Relaxed structures from a DFT study of Mg on Ga's site at the As core of the 90° Shockley partial in GaAs (F-43m)

They can include metastable forms and reference structures, such as a clean host or a free molecule. Learned potentials proposed many of the starting structures, and made any amorphous part.

The defect in the dipole's cell (As288Ga287Mg, net moment 1 μB), relaxed in r2SCAN:
576
Lattice="19.6274 -19.6999 0.0151 21.968 19.6999 -0.0305 0 0 16.0337" pbc="T T T"
As 10.983 -10.238 0.014
As 17.971 -10.245 0.005
Ga 20.289 -9.432 0.004
As 20.321 -6.974 0.005
As 27.202 -6.994 0.002
Ga 22.638 -6.153 0.002
Ga 29.507 -6.196 0.021
Ga 8.596 -6.118 0.013
As 36.216 -3.791 -0.008
As 8.503 -3.658 0.015
As 22.754 -3.694 0
As 29.567 -3.75 0.021
Ga 3.808 -2.868 0.011
Ga 18.186 -2.868 0.001
Ga 25.074 -2.867 -0.004
As 18.524 -0.423 0.001
Ga 1.106 0.42 0.014
As 35.451 2.844 0
As 21.149 2.871 -0.003
As 14.358 3.001 -0.006
Ga 23.487 3.702 -0.003
Ga 16.646 3.752 -0.001
As 30.606 6.127 0.012
As 16.714 6.186 0.007
As 23.591 6.159 -0.002
Ga 19.009 6.991 0
Ga 25.924 6.968 0.003
Ga 32.945 6.974 -0.008
As 12.134 9.412 -0.008
As 19.026 9.437 0.004
As 25.952 9.433 -0.003
Ga 14.428 10.215 0.032
Ga 21.324 10.264 -0.006
Ga 28.276 10.261 0.007
As 21.281 12.72 -0.01
As 28.247 12.728 -0.009
Ga 16.682 13.469 -0.008
Ga 23.584 13.542 -0.014
As 23.472 15.999 -0.024
Ga 18.837 16.802 -0.021
As 3.454 -0.415 0.068
Ga 7.9 0.414 0.062
Ga 30.634 3.645 0.092
As 14.396 12.654 0.079
Ga 31.879 -2.979 0.206
Ga 13.892 0.619 0.257
As 32.395 -0.606 0.685
Ga 11.633 0.615 1.316
As 34.7 -0.618 1.701
Ga 12.176 -6.051 1.943
As 12.236 -3.567 1.855
Ga 24.323 0.419 1.934
As 10.97 2.934 1.898
Ga 8.704 7.014 1.948
As 16.98 -16.814 2.004
Ga 19.282 -15.984 2.01
As 19.168 -13.532 2.009
As 26.046 -13.504 1.989
Ga 14.492 -12.708 2.011
Ga 21.472 -12.715 2.007
As 21.435 -10.263 2.006
As 28.307 -10.257 1.991
As 14.479 -10.234 2.006
Ga 30.616 -9.501 2.005
Ga 9.818 -9.387 2.026
Ga 16.81 -9.418 2.012
Ga 23.735 -9.44 2.007
As 30.602 -7.078 2.014
As 16.843 -6.953 2.018
As 23.757 -6.993 2.006
As 9.828 -6.894 2.013
Ga 26.06 -6.193 2.003
Ga 19.179 -6.148 2.011
As 5.022 -3.671 2.022
As 19.302 -3.689 2.017
As 26.135 -3.749 1.999
Ga 28.424 -2.952 2.007
Ga 35.079 -3.028 2.009
Ga 21.639 -2.858 2.003
Ga 14.677 -2.814 1.98
As 28.789 -0.557 1.952
As 21.963 -0.411 1.984
Ga 17.492 0.421 2.028
Ga 39.265 0.432 1.967
As 4.238 2.874 1.996
As 17.72 2.874 2.005
As 24.652 2.866 1.988
Ga 20.029 3.7 2.004
Ga 27.039 3.652 1.997
Ga 34.173 3.657 1.998
Ga 6.49 3.759 1.96
Ga 13.215 3.823 1.973
As 27.101 6.129 2
As 34.138 6.137 1.987
As 13.272 6.239 2.004
As 20.134 6.154 2.003
Ga 29.447 6.945 2.034
Ga 15.579 6.986 2.011
Ga 22.445 6.984 2.002
As 15.582 9.42 2.027
As 22.476 9.443 2
As 29.465 9.435 2.01
Ga 17.872 10.243 2.009
Ga 24.792 10.267 1.999
As 17.829 12.69 2.007
As 24.762 12.73 1.993
Ga 20.113 13.526 1.995
Ga 27.078 13.567 1.998
As 20 15.98 1.981
Ga 22.28 16.816 1.977
As 21.959 19.274 1.979
Ga 32.878 -6.268 2.124
Ga 7.342 -2.799 2.06
As 15.194 -0.4 2.062
Ga 4.641 0.429 2.059
As 31.817 2.871 2.094
As 7.028 -0.344 2.199
As 32.819 -3.837 2.263
Mg 31.059 0.467 2.58
As 11.756 -0.363 3.65
Ga 35.651 0.416 3.843
Ga 11.178 -2.757 3.914
As 38.056 -0.424 3.906
Ga 27.648 0.359 3.873
Ga 9.859 3.808 3.929
As 9.848 6.235 3.945
As 20.438 -16.823 4.013
Ga 22.727 -15.991 4.016
As 15.679 -13.538 4.009
As 22.617 -13.543 4.012
Ga 17.998 -12.717 4.012
Ga 24.907 -12.721 4.007
As 17.971 -10.257 4.011
As 24.863 -10.278 4.009
As 10.985 -10.249 4.025
Ga 27.158 -9.48 4.001
Ga 13.307 -9.38 4.004
Ga 20.288 -9.441 4.011
As 27.153 -7.051 4.009
As 20.323 -6.984 4.011
As 13.324 -6.891 3.983
Ga 29.462 -6.329 4.019
Ga 22.636 -6.157 4.009
Ga 15.68 -6.107 4.02
Ga 8.671 -6.007 4.024
As 29.432 -3.922 4.007
As 36.227 -3.764 4.026
As 22.749 -3.703 4.006
As 15.774 -3.64 4.03
As 8.694 -3.497 4.027
Ga 3.782 -2.88 4.015
Ga 25.064 -2.881 3.999
Ga 18.157 -2.849 4.018
As 3.446 -0.424 4.013
As 25.331 -0.429 3.978
Ga 1.124 0.424 3.99
Ga 20.867 0.422 4.02
As 28.193 2.798 4.01
As 14.291 2.878 3.961
As 21.161 2.871 4.003
As 35.414 2.869 3.979
As 7.575 2.996 3.987
Ga 16.589 3.69 4.004
Ga 23.501 3.697 3.993
Ga 37.748 3.7 3.972
As 16.686 6.142 4.013
As 23.604 6.16 3.999
Ga 12.139 7.02 4.005
Ga 18.988 6.963 4.006
Ga 25.938 6.979 3.999
Ga 32.949 6.959 4.001
As 12.13 9.444 4.012
As 19.014 9.415 4.007
As 25.974 9.452 3.999
Ga 14.439 10.2 4.037
Ga 21.312 10.25 4.004
Ga 28.303 10.299 4.006
As 21.272 12.706 3.998
As 28.305 12.785 3.996
Ga 16.683 13.487 4.018
Ga 23.573 13.53 3.994
As 23.454 15.986 3.983
Ga 18.84 16.825 3.975
As 18.512 -0.406 4.071
Ga 14.057 0.411 4.053
Ga 30.632 3.631 4.085
As 30.604 6.118 4.073
As 14.418 12.626 4.075
Ga 31.628 -3.022 4.303
Ga 8.06 0.61 4.273
As 31.081 -0.663 4.936
Ga 10.315 0.608 5.338
As 28.772 -0.651 5.802
As 34.752 -0.478 5.913
Ga 39.24 0.42 5.914
As 10.945 2.927 5.91
As 16.96 -16.823 6.009
Ga 19.269 -15.995 6.015
As 19.16 -13.54 6.019
As 26.045 -13.503 6.024
Ga 14.507 -12.701 6.013
Ga 21.466 -12.723 6.019
As 21.428 -10.269 6.018
As 28.309 -10.261 6.005
As 14.484 -10.232 6.004
Ga 30.611 -9.484 6.034
Ga 9.818 -9.391 6.028
Ga 16.814 -9.423 6.013
Ga 23.729 -9.448 6.011
As 30.604 -7.058 6.042
As 16.851 -6.962 6.01
As 23.746 -7.002 6.016
As 9.827 -6.899 6.027
Ga 19.184 -6.152 6.014
Ga 26.05 -6.215 6.014
Ga 12.172 -6.053 6.007
As 26.1 -3.775 6.018
As 4.999 -3.699 6.011
As 19.308 -3.696 6.011
As 12.225 -3.563 6.004
Ga 28.395 -3.053 6.003
Ga 21.645 -2.866 6.012
Ga 35.069 -2.94 6.014
Ga 7.307 -2.821 6.011
As 21.973 -0.419 6.019
Ga 4.476 0.426 6.043
Ga 24.296 0.433 5.999
As 4.234 2.882 6.007
As 17.701 2.867 6.012
As 24.637 2.876 6.004
Ga 13.236 3.722 5.972
Ga 20.023 3.688 6.005
Ga 27.009 3.676 5.983
Ga 34.236 3.686 6.029
Ga 6.498 3.76 6.017
As 20.129 6.147 6.009
As 27.088 6.146 6.008
As 13.26 6.166 5.993
As 34.156 6.153 6.004
Ga 8.709 7.004 5.966
Ga 15.559 6.963 6.018
Ga 22.443 6.973 6.003
Ga 29.426 6.978 6.046
As 15.576 9.403 6.038
As 22.473 9.433 6.005
As 29.457 9.456 6.022
Ga 17.871 10.222 6.011
Ga 24.789 10.253 6.002
As 17.838 12.668 6.008
As 24.753 12.714 5.996
Ga 20.115 13.53 5.999
Ga 27.067 13.544 5.994
As 20.001 15.988 5.983
Ga 22.283 16.825 5.985
As 21.972 19.285 5.957
Ga 32.904 -6.304 6.1
Ga 14.637 -2.785 6.057
As 6.764 -0.406 6.094
Ga 17.328 0.424 6.07
As 31.918 2.816 6.146
As 32.87 -3.88 6.184
As 14.931 -0.334 6.196
Ga 32.524 0.419 6.523
As 10.192 -0.391 7.655
Ga 10.818 -2.784 7.915
As 25.483 -0.425 7.95
Ga 27.878 0.399 7.911
Ga 35.923 0.384 7.864
Ga 9.873 3.776 7.929
As 20.434 -16.824 8.02
Ga 22.723 -15.992 8.023
As 15.679 -13.532 8.022
As 22.624 -13.537 8.022
Ga 17.998 -12.71 8.025
Ga 24.906 -12.678 8.017
As 10.98 -10.253 8.035
As 17.967 -10.249 8.023
As 24.879 -10.236 8.017
Ga 13.312 -9.417 8.012
Ga 20.286 -9.434 8.022
Ga 27.184 -9.437 8.008
As 20.32 -6.976 8.024
As 27.202 -6.992 8.019
As 13.351 -6.942 7.99
Ga 22.637 -6.154 8.022
Ga 29.509 -6.202 8.04
Ga 8.595 -6.118 8.031
Ga 15.7 -6.141 8.017
As 36.225 -3.795 8.001
As 8.503 -3.658 8.032
As 15.824 -3.683 8.014
As 22.752 -3.695 8.023
As 29.564 -3.748 8.036
Ga 3.808 -2.868 8.025
Ga 18.185 -2.869 8.02
Ga 25.072 -2.867 8.017
As 18.524 -0.424 8.02
As 38.225 -0.438 7.956
Ga 1.108 0.419 8.024
Ga 20.849 0.423 8.004
As 28.19 2.842 7.984
As 35.448 2.823 8.013
As 7.628 2.886 7.998
As 21.15 2.87 8.012
As 14.358 3.001 8.01
Ga 23.489 3.703 8.006
Ga 37.755 3.708 7.999
Ga 16.647 3.752 8.015
As 30.602 6.103 8.043
As 9.842 6.206 7.965
As 16.714 6.185 8.022
As 23.589 6.159 8.013
Ga 12.141 6.981 7.996
Ga 19.01 6.991 8.014
Ga 25.923 6.966 8.013
Ga 32.939 6.954 8.01
As 12.135 9.408 8.007
As 19.026 9.437 8.018
As 25.951 9.431 8.012
Ga 14.434 10.199 8.047
Ga 21.324 10.263 8.009
Ga 28.274 10.262 8.025
As 21.281 12.719 8.004
As 28.246 12.728 8.009
Ga 16.688 13.464 8.007
Ga 23.584 13.541 8.001
As 23.473 15.998 7.989
Ga 18.846 16.798 7.992
As 3.456 -0.415 8.081
Ga 7.899 0.414 8.079
Ga 30.595 3.613 8.089
As 14.408 12.633 8.093
Ga 31.88 -3.02 8.236
Ga 13.892 0.619 8.273
As 32.452 -0.635 8.786
Ga 11.632 0.615 9.332
As 34.749 -0.623 9.764
As 12.234 -3.57 9.872
As 10.97 2.934 9.915
As 16.986 -16.816 10.02
Ga 19.288 -15.983 10.026
As 19.171 -13.531 10.025
As 26.046 -13.504 10.005
Ga 14.469 -12.747 10.028
Ga 21.475 -12.712 10.024
As 14.465 -10.262 10.023
As 21.439 -10.258 10.023
As 28.308 -10.259 10.008
Ga 30.618 -9.509 10.021
Ga 9.816 -9.392 10.043
Ga 16.799 -9.434 10.029
Ga 23.741 -9.432 10.024
As 30.607 -7.085 10.03
As 16.837 -6.965 10.035
As 23.768 -6.981 10.023
As 9.826 -6.898 10.03
Ga 19.174 -6.153 10.029
Ga 26.075 -6.175 10.02
Ga 12.174 -6.055 9.96
As 5.021 -3.669 10.039
As 19.298 -3.693 10.036
As 26.164 -3.719 10.018
Ga 35.11 -3.045 10.03
Ga 21.636 -2.859 10.023
Ga 28.472 -2.937 10.036
Ga 14.674 -2.815 9.997
As 28.787 -0.48 9.974
As 21.961 -0.411 10.006
Ga 17.489 0.422 10.044
Ga 24.318 0.423 9.957
Ga 39.28 0.432 9.975
As 4.238 2.874 10.013
As 17.72 2.874 10.021
As 24.643 2.869 10.006
Ga 34.155 3.566 10.018
Ga 20.03 3.7 10.019
Ga 27.022 3.662 10.015
Ga 6.491 3.759 9.976
Ga 13.215 3.822 9.99
As 27.093 6.133 10.017
As 34.101 6.071 10.006
As 13.273 6.237 10.021
As 20.133 6.155 10.02
Ga 8.704 7.012 9.965
Ga 15.581 6.981 10.029
Ga 22.443 6.985 10.018
As 15.586 9.414 10.046
As 22.474 9.444 10.016
As 29.463 9.431 10.028
Ga 17.875 10.24 10.025
Ga 24.791 10.265 10.015
As 17.834 12.686 10.023
As 24.761 12.728 10.009
Ga 20.118 13.523 10.011
Ga 27.076 13.569 10.014
As 20.005 15.976 9.996
Ga 22.285 16.814 9.992
As 21.969 19.273 9.991
Ga 32.893 -6.306 10.137
Ga 7.341 -2.798 10.076
As 15.191 -0.401 10.079
Ga 4.641 0.428 10.074
As 31.707 2.77 10.149
Ga 29.441 6.94 10.054
As 7.027 -0.344 10.216
As 32.856 -3.877 10.263
Ga 31.032 0.391 10.487
As 11.755 -0.363 11.667
Ga 11.177 -2.757 11.93
As 38.097 -0.428 11.922
Ga 27.653 0.394 11.937
Ga 35.717 0.416 11.884
Ga 9.859 3.807 11.946
As 20.441 -16.822 12.029
Ga 22.729 -15.99 12.032
As 15.678 -13.54 12.027
As 22.619 -13.541 12.028
Ga 17.999 -12.716 12.028
Ga 24.909 -12.718 12.024
As 10.981 -10.261 12.039
As 17.971 -10.257 12.028
As 24.866 -10.274 12.025
Ga 27.161 -9.477 12.017
Ga 13.303 -9.389 12.019
Ga 20.29 -9.439 12.027
As 20.326 -6.982 12.027
As 27.158 -7.046 12.025
As 13.321 -6.898 11.998
Ga 29.469 -6.335 12.033
Ga 22.64 -6.153 12.025
Ga 15.677 -6.111 12.036
Ga 8.67 -6.007 12.04
As 29.457 -3.923 12.025
As 22.757 -3.699 12.022
As 15.771 -3.643 12.046
As 8.693 -3.497 12.044
Ga 3.782 -2.88 12.032
Ga 18.153 -2.85 12.034
Ga 25.075 -2.877 12.021
As 3.448 -0.424 12.03
As 25.344 -0.424 11.994
Ga 1.127 0.424 12.006
Ga 20.86 0.423 12.037
As 28.158 2.822 12.044
As 14.291 2.878 11.978
As 21.159 2.872 12.021
As 35.424 2.858 12.004
As 7.575 2.996 12.004
Ga 16.59 3.69 12.021
Ga 23.498 3.701 12.015
Ga 37.756 3.701 11.987
As 16.686 6.142 12.033
As 9.848 6.234 11.962
As 23.601 6.163 12.018
Ga 32.942 6.942 12.021
Ga 12.14 7.018 12.022
Ga 18.988 6.963 12.024
Ga 25.935 6.979 12.021
As 12.132 9.441 12.029
As 19.014 9.414 12.025
As 25.972 9.453 12.016
Ga 21.312 10.249 12.022
Ga 28.3 10.303 12.021
As 21.272 12.706 12.017
As 28.303 12.788 12.011
Ga 16.691 13.479 12.037
Ga 23.573 13.529 12.011
As 23.454 15.985 12.001
Ga 18.853 16.817 11.995
As 36.241 -3.773 12.052
As 18.507 -0.406 12.087
Ga 14.056 0.411 12.069
As 30.599 6.097 12.085
Ga 14.443 10.191 12.057
As 14.426 12.617 12.098
Ga 30.584 3.606 12.154
Ga 31.667 -3.048 12.266
Ga 8.059 0.61 12.29
As 31.15 -0.644 12.791
Ga 10.314 0.607 13.355
As 28.851 -0.625 13.802
As 34.799 -0.476 13.918
Ga 39.256 0.423 13.939
As 10.945 2.927 13.927
As 16.965 -16.821 14.026
Ga 19.273 -15.993 14.031
As 19.163 -13.538 14.034
As 26.045 -13.503 14.041
Ga 14.509 -12.7 14.032
Ga 21.469 -12.72 14.034
As 21.432 -10.265 14.034
As 28.31 -10.261 14.021
As 14.485 -10.231 14.02
Ga 30.612 -9.484 14.049
Ga 9.818 -9.39 14.041
Ga 16.815 -9.422 14.03
Ga 23.733 -9.442 14.028
As 16.851 -6.962 14.025
As 23.755 -6.994 14.031
As 9.826 -6.898 14.041
Ga 19.185 -6.151 14.029
Ga 26.06 -6.203 14.032
Ga 12.172 -6.053 14.021
As 26.127 -3.758 14.032
As 4.998 -3.698 14.028
As 19.309 -3.696 14.025
As 12.224 -3.563 14.019
Ga 28.43 -3.031 14.017
Ga 21.645 -2.865 14.026
Ga 35.073 -2.939 14.032
Ga 7.307 -2.82 14.028
As 21.971 -0.418 14.031
Ga 24.293 0.434 14.014
As 4.234 2.882 14.025
As 17.701 2.867 14.03
As 24.631 2.878 14.027
Ga 13.236 3.722 13.989
Ga 20.022 3.689 14.023
Ga 27 3.681 14.035
Ga 34.236 3.687 14.047
Ga 6.498 3.76 14.034
As 20.129 6.148 14.028
As 27.087 6.15 14.032
As 13.26 6.167 14.012
As 34.158 6.154 14.022
Ga 8.709 7.005 13.982
Ga 15.559 6.964 14.038
Ga 22.443 6.974 14.023
As 22.473 9.433 14.024
As 29.456 9.459 14.031
Ga 17.871 10.222 14.031
Ga 24.789 10.253 14.021
As 17.839 12.666 14.031
As 24.752 12.715 14.014
Ga 20.116 13.529 14.019
Ga 27.067 13.545 14.011
As 20.003 15.987 14.007
Ga 22.285 16.824 14.005
As 21.981 19.285 13.976
As 30.605 -7.059 14.059
Ga 32.901 -6.292 14.109
Ga 14.636 -2.785 14.073
As 6.763 -0.405 14.112
Ga 4.474 0.426 14.062
Ga 17.325 0.425 14.087
Ga 29.425 6.983 14.057
As 15.575 9.404 14.062
As 32.866 -3.866 14.192
As 14.929 -0.334 14.213
As 31.919 2.812 14.16
Ga 32.569 0.414 14.472
As 10.192 -0.391 15.672
Ga 10.819 -2.783 15.931
Ga 35.929 0.401 15.888
Ga 9.873 3.777 15.945
As 20.432 -16.823 16.039
Ga 22.721 -15.992 16.041
As 15.686 -13.522 16.039
As 22.623 -13.537 16.039
Ga 18.003 -12.705 16.04
Ga 24.905 -12.678 16.033
As 24.878 -10.237 16.034
Ga 13.316 -9.407 16.027
Ga 27.183 -9.437 16.024
As 13.354 -6.934 16.005
Ga 15.702 -6.137 16.033
As 15.826 -3.68 16.029
As 25.484 -0.426 15.95
As 38.227 -0.432 15.973
Ga 20.849 0.423 16.019
Ga 27.888 0.383 15.973
As 28.22 2.834 16.01
As 7.628 2.886 16.015
Ga 37.756 3.717 16.011
As 9.842 6.208 15.981
Ga 12.141 6.984 16.013
